Relaxed structures: BaS

Hydrostatic pressure was applied to BaS. The atoms and the lattice relaxed at each pressure.

BaS (Pm-3m), unstable to distortion according to a learned potential, relaxed in HSE06 (VASP):
{"group": "Pm-3m", "cell": {"a": 3.82}, "sites": [["Ba", "1a", 0, 0, 0], ["S", "1b", 0.5, 0.5, 0.5]]}

BaS (Pm-3m), unstable to distortion according to a learned potential, relaxed in PBEsol (Quantum ESPRESSO):
{"group": "Pm-3m", "cell": {"a": 3.78}, "sites": [["Ba", "1a", 0, 0, 0], ["S", "1b", 0.5, 0.5, 0.5]]}

BaS (Pm-3m), unstable to distortion according to a learned potential, relaxed in r2SCAN (VASP):
{"group": "Pm-3m", "cell": {"a": 3.833}, "sites": [["Ba", "1a", 0, 0, 0], ["S", "1b", 0.5, 0.5, 0.5]]}

BaS (Pm-3m), unstable to distortion according to a learned potential, relaxed in PBEsol+D3(BJ) (GPAW):
{"group": "Pm-3m", "cell": {"a": 3.735}, "sites": [["Ba", "1a", 0, 0, 0], ["S", "1b", 0.5, 0.5, 0.5]]}

BaS (Pm-3m), at 1.5 GPa, relaxed in HSE06 (VASP):
{"group": "Pm-3m", "cell": {"a": 3.783}, "sites": [["Ba", "1a", 0, 0, 0], ["S", "1b", 0.5, 0.5, 0.5]]}

BaS (Pm-3m), at 1.5 GPa, relaxed in PBEsol (Quantum ESPRESSO):
{"group": "Pm-3m", "cell": {"a": 3.746}, "sites": [["Ba", "1a", 0, 0, 0], ["S", "1b", 0.5, 0.5, 0.5]]}

BaS (Pm-3m), at 1.5 GPa, relaxed in r2SCAN (VASP):
{"group": "Pm-3m", "cell": {"a": 3.797}, "sites": [["Ba", "1a", 0, 0, 0], ["S", "1b", 0.5, 0.5, 0.5]]}

BaS (Pm-3m), at 1.5 GPa, relaxed in PBEsol+D3(BJ) (GPAW):
{"group": "Pm-3m", "cell": {"a": 3.704}, "sites": [["Ba", "1a", 0, 0, 0], ["S", "1b", 0.5, 0.5, 0.5]]}

BaS (Pm-3m), at 3 GPa, relaxed in HSE06 (VASP):
{"group": "Pm-3m", "cell": {"a": 3.75}, "sites": [["Ba", "1a", 0, 0, 0], ["S", "1b", 0.5, 0.5, 0.5]]}

BaS (Pm-3m), at 3 GPa, relaxed in PBEsol (Quantum ESPRESSO):
{"group": "Pm-3m", "cell": {"a": 3.715}, "sites": [["Ba", "1a", 0, 0, 0], ["S", "1b", 0.5, 0.5, 0.5]]}

BaS (Pm-3m), at 3 GPa, relaxed in r2SCAN (VASP):
{"group": "Pm-3m", "cell": {"a": 3.765}, "sites": [["Ba", "1a", 0, 0, 0], ["S", "1b", 0.5, 0.5, 0.5]]}

BaS (Pm-3m), at 3 GPa, relaxed in PBEsol+D3(BJ) (GPAW):
{"group": "Pm-3m", "cell": {"a": 3.676}, "sites": [["Ba", "1a", 0, 0, 0], ["S", "1b", 0.5, 0.5, 0.5]]}

BaS (Pm-3m), at 6 GPa, relaxed in HSE06 (VASP):
{"group": "Pm-3m", "cell": {"a": 3.696}, "sites": [["Ba", "1a", 0, 0, 0], ["S", "1b", 0.5, 0.5, 0.5]]}

BaS (Pm-3m), at 6 GPa, relaxed in PBEsol (Quantum ESPRESSO):
{"group": "Pm-3m", "cell": {"a": 3.663}, "sites": [["Ba", "1a", 0, 0, 0], ["S", "1b", 0.5, 0.5, 0.5]]}

BaS (Pm-3m), at 6 GPa, relaxed in r2SCAN (VASP):
{"group": "Pm-3m", "cell": {"a": 3.71}, "sites": [["Ba", "1a", 0, 0, 0], ["S", "1b", 0.5, 0.5, 0.5]]}

BaS (Pm-3m), at 6 GPa, relaxed in PBEsol+D3(BJ) (GPAW):
{"group": "Pm-3m", "cell": {"a": 3.628}, "sites": [["Ba", "1a", 0, 0, 0], ["S", "1b", 0.5, 0.5, 0.5]]}
